Relaxed structures: P-3m1 CaCd2P2(0001) on P-3m1 BaMg2Sb2(0001)

4 cells of CaCd2P2(0001) on 3 of BaMg2Sb2(0001), with [2-1-10] along [1-100]; the film is strained by −3.3% and −3.3% in the plane and +2.4% along its normal. The learned potential PET-MAD placed the film on the substrate, for up to three pairs of terminations. DFT then relaxed up to 6 Å on each side of the interface, with the rest of the substrate held and the rest of the film rigid, and the same atoms of each slab alone.

The interface (9 Ba, 16 Ca, 32 Cd, 18 Mg, 32 P and 18 Sb atoms), relaxed in r2SCAN+rVV10:
125
Lattice="0 8.2721 0 -7.1638 -4.136 0 0 0 64" pbc="T T F"
Mg -4.78 -2.755 6.632
Mg -2.392 1.381 6.632
Mg -0.004 5.517 6.632
Sb -2.39 -1.378 7.166
Sb -4.778 2.758 7.166
Sb -0.002 2.758 7.166
Ba -7.162 -4.133 9.47
Ba -4.774 0.003 9.47
Ba -2.387 4.139 9.47
Sb -4.776 -2.757 11.653
Sb -2.388 1.379 11.653
Sb 0 5.515 11.653
Mg -2.388 -1.379 12.53
Mg -4.776 2.757 12.53
Mg 0 2.757 12.53
Mg -4.776 -2.757 14.548
Mg -2.388 1.379 14.548
Mg 0 5.515 14.548
Sb -2.388 -1.379 15.426
Sb -4.776 2.757 15.426
Sb 0 2.757 15.426
Ba -4.776 0 17.614
Ba 0 0 17.614
Ba -2.388 4.136 17.614
Sb -4.776 -2.757 19.802
Sb -2.388 1.379 19.802
Sb 0 5.515 19.802
Mg -2.388 -1.379 20.679
Mg -4.776 2.757 20.679
Mg 0 2.757 20.679
Mg -4.776 -2.757 22.697
Mg -2.388 1.379 22.697
Mg 0 5.515 22.697
Sb -2.388 -1.379 23.575
Sb -4.776 2.757 23.575
Sb 0 2.757 23.575
Ba -2.386 4.136 25.683
Ba -4.776 -0.002 25.792
Ba -7.162 4.134 25.787
Sb -2.42 1.508 27.928
Sb -0.095 5.422 27.929
Sb -4.646 5.472 27.924
Mg -7.023 -1.616 28.881
Mg -2.247 -1.142 28.88
Mg -5.044 2.751 28.883
Cd -3.018 1.922 30.747
Cd -3.979 5.792 30.738
Cd -0.168 4.687 30.751
Cd -7.151 4.128 31.144
P -6.285 -1.821 31.526
P -2.44 -0.418 31.534
P -5.587 2.207 31.536
P -2.399 4.134 31.834
Ca -4.771 -0.005 33.298
Ca -1.212 2.113 33.512
Ca -4.717 4.126 33.52
Ca -1.22 6.153 33.52
P -7.157 4.136 35.143
P -3.584 -2.054 35.178
P -7.138 -0.001 35.177
P -3.582 2.052 35.179
Cd -5.964 -2.072 36.08
Cd -2.382 -0.004 36.08
Cd -5.964 2.064 36.08
Cd -2.382 4.132 36.08
Cd -7.156 -0.003 38.001
Cd -3.574 2.065 38.001
Cd -7.156 4.133 38.001
Cd -3.574 6.201 38.001
P -5.962 -2.071 38.919
P -2.38 -0.003 38.919
P -5.962 2.065 38.919
P -2.38 4.133 38.919
Ca -4.769 -0.004 40.63
Ca -1.187 2.064 40.63
Ca -4.769 4.132 40.63
Ca -1.187 6.2 40.63
P -7.158 -0.003 42.344
P -3.576 2.065 42.344
P -7.158 4.133 42.344
P -3.576 6.202 42.344
Cd -5.964 -2.072 43.259
Cd -2.382 -0.004 43.259
Cd -5.964 2.064 43.259
Cd -2.382 4.132 43.259
Cd -7.156 -0.003 45.18
Cd -3.574 2.065 45.18
Cd -7.156 4.133 45.18
Cd -3.574 6.201 45.18
P -5.962 -2.071 46.098
P -2.38 -0.003 46.098
P -5.962 2.065 46.098
P -2.38 4.133 46.098
Ca -4.769 -0.004 47.809
Ca -1.187 2.064 47.809
Ca -4.769 4.132 47.809
Ca -1.187 6.2 47.809
P -7.158 -0.003 49.523
P -3.576 2.065 49.523
P -7.158 4.133 49.523
P -3.576 6.202 49.523
Cd -5.964 -2.072 50.437
Cd -2.382 -0.004 50.437
Cd -5.964 2.064 50.437
Cd -2.382 4.132 50.437
Cd -7.156 -0.003 52.358
Cd -3.574 2.065 52.358
Cd -7.156 4.133 52.358
Cd -3.574 6.201 52.358
P -5.962 -2.071 53.254
P -2.38 -0.003 53.254
P -5.962 2.065 53.254
P -2.38 4.133 53.254
Ca -4.769 -0.004 54.949
Ca -1.187 2.064 54.949
Ca -4.769 4.132 54.949
Ca -1.187 6.2 54.949
P -7.158 -0.002 56.747
P -3.576 2.066 56.747
P -7.158 4.134 56.747
P -3.576 6.202 56.747
Cd -5.963 -2.071 57.403
Cd -2.381 -0.003 57.403
Cd -5.963 2.065 57.403
Cd -2.381 4.133 57.403

The strained slab of P-3m1 CaCd2P2(0001) alone (16 Ca, 32 Cd and 32 P atoms), relaxed in r2SCAN+rVV10:
80
Lattice="0 8.2721 0 -7.1638 -4.136 0 0 0 40.32" pbc="T T F"
Cd -7.158 -0.011 6.952
Cd -3.577 2.057 6.952
Cd -7.158 4.125 6.952
Cd -3.577 6.193 6.952
P -5.966 -2.082 7.622
P -2.385 -0.014 7.622
P -5.966 2.054 7.622
P -2.385 4.122 7.622
Ca -4.769 -0.009 9.409
Ca -1.187 2.059 9.409
Ca -4.769 4.127 9.409
Ca -1.187 6.195 9.409
P -7.154 -0.005 11.118
P -3.572 2.063 11.118
P -7.154 4.131 11.118
P -3.572 6.199 11.118
Cd -5.962 -2.076 12.021
Cd -2.38 -0.008 12.021
Cd -5.962 2.06 12.021
Cd -2.38 4.128 12.021
Cd -7.154 -0.006 13.942
Cd -3.572 2.062 13.942
Cd -7.154 4.13 13.942
Cd -3.572 6.198 13.942
P -5.96 -2.075 14.86
P -2.378 -0.007 14.86
P -5.96 2.061 14.86
P -2.378 4.129 14.86
Ca -4.767 -0.008 16.572
Ca -1.185 2.06 16.572
Ca -4.767 4.128 16.572
Ca -1.185 6.196 16.572
P -7.156 -0.006 18.285
P -3.574 2.062 18.285
P -7.156 4.13 18.285
P -3.574 6.198 18.285
Cd -5.962 -2.076 19.2
Cd -2.38 -0.008 19.2
Cd -5.962 2.06 19.2
Cd -2.38 4.128 19.2
Cd -7.154 -0.006 21.121
Cd -3.572 2.062 21.121
Cd -7.154 4.13 21.121
Cd -3.572 6.198 21.121
P -5.96 -2.075 22.039
P -2.378 -0.007 22.039
P -5.96 2.061 22.039
P -2.378 4.129 22.039
Ca -4.767 -0.008 23.75
Ca -1.185 2.06 23.75
Ca -4.767 4.128 23.75
Ca -1.185 6.196 23.75
P -7.156 -0.006 25.464
P -3.574 2.062 25.464
P -7.156 4.13 25.464
P -3.574 6.198 25.464
Cd -5.962 -2.076 26.379
Cd -2.38 -0.008 26.379
Cd -5.962 2.06 26.379
Cd -2.38 4.128 26.379
Cd -7.154 -0.006 28.3
Cd -3.572 2.062 28.3
Cd -7.154 4.13 28.3
Cd -3.572 6.198 28.3
P -5.96 -2.075 29.195
P -2.378 -0.007 29.195
P -5.96 2.061 29.195
P -2.378 4.129 29.195
Ca -4.767 -0.008 30.89
Ca -1.185 2.06 30.89
Ca -4.767 4.128 30.89
Ca -1.185 6.196 30.89
P -7.156 -0.006 32.689
P -3.574 2.062 32.689
P -7.156 4.13 32.689
P -3.574 6.198 32.689
Cd -5.961 -2.075 33.344
Cd -2.379 -0.007 33.344
Cd -5.961 2.061 33.344
Cd -2.379 4.129 33.344
